Relaxed crystal structures

ErRh3Ge7 (R-3c), relaxed in r2SCAN:
{"group": "R-3c", "cell": {"a": 7.875, "c": 20.481}, "sites": [["Er", "6b", 0, 0, 0], ["Rh", "18e", 0.3187, 0, 0.25], ["Ge", "6a", 0, 0, 0.25], ["Ge", "36f", 0.0127, 0.2086, 0.1356]]}

ErNi6Ge4 (P-6m2), relaxed in r2SCAN:
{"group": "P-6m2", "cell": {"a": 6.75, "c": 3.72}, "sites": [["Er", "1a", 0, 0, 0], ["Ni", "3j", 0.5367, 0.4633, 0], ["Ni", "3k", 0.2049, 0.7951, 0.5], ["Ge", "1c", "1/3", "2/3", 0], ["Ge", "3k", 0.809, 0.191, 0.5]]}

ErRh6Ge4 (P-6m2), relaxed in r2SCAN:
{"group": "P-6m2", "cell": {"a": 7.158, "c": 3.791}, "sites": [["Er", "1a", 0, 0, 0], ["Rh", "3j", 0.5334, 0.4666, 0], ["Rh", "3k", 0.198, 0.802, 0.5], ["Ge", "1c", "1/3", "2/3", 0], ["Ge", "3k", 0.8038, 0.1962, 0.5]]}

Er3PdGe3 (C2/m), relaxed in r2SCAN:
{"group": "C2/m", "cell": {"a": 10.551, "b": 4.239, "c": 13.739, "beta": 109.72}, "sites": [["Er", "4i", 0.0299, 0, 0.3791], ["Er", "4i", 0.0999, 0, 0.9225], ["Er", "4i", 0.2407, 0, 0.2271], ["Pd", "4i", 0.2577, 0, 0.6008], ["Ge", "4i", 0.3743, 0, 0.4514], ["Ge", "4i", 0.3741, 0, 0.9236], ["Ge", "4i", 0.4702, 0, 0.7682]]}

Er3PdGe3 (C2/m), no spin, relaxed in r2SCAN:
{"group": "C2/m", "cell": {"a": 10.757, "b": 4.076, "c": 14.192, "beta": 107.39}, "sites": [["Er", "4i", -0.0039, 0, 0.3714], ["Er", "4i", 0.1096, 0, 0.921], ["Er", "4i", 0.2287, 0, 0.2287], ["Ge", "4i", 0.2919, 0, 0.6263], ["Ge", "4i", 0.3661, 0, 0.4591], ["Ge", "4i", 0.3931, 0, 0.9254], ["Pd", "4i", 0.4991, 0, 0.7777]]}

ErZnGe (P63/mmc), relaxed in r2SCAN:
{"group": "P6_3/mmc", "cell": {"a": 4.169, "c": 15.531}, "sites": [["Er", "2a", 0, 0, 0], ["Er", "2b", 0, 0, 0.25], ["Zn", "4f", "1/3", "2/3", 0.1496], ["Ge", "4f", "1/3", "2/3", 0.6133]]}

ErZnGe (P63/mmc), relaxed in r2SCAN:
{"group": "P6_3/mmc", "cell": {"a": 4.12, "c": 7.989}, "sites": [["Er", "2a", 0, 0, 0], ["Zn", "2c", "1/3", "2/3", 0.25], ["Ge", "2d", "1/3", "2/3", 0.75]]}

Er2ZnGe3 (P6/mmm), relaxed in r2SCAN:
{"group": "P6/mmm", "cell": {"a": 8.326, "c": 3.957}, "sites": [["Er", "1a", 0, 0, 0], ["Er", "3f", 0.5, 0, 0], ["Zn", "2d", "1/3", "2/3", 0.5], ["Ge", "6m", 0.1694, 0.3388, 0.5]]}

ErRh4Ge6 (I-42m), relaxed in r2SCAN:
{"group": "I-42m", "cell": {"a": 6.53, "c": 8.965}, "sites": [["Er", "2a", 0, 0, 0], ["Rh", "8i", 0.1845, 0.1845, 0.4131], ["Ge", "4c", 0, 0.5, 0], ["Ge", "8i", 0.1688, 0.1688, 0.6958]]}
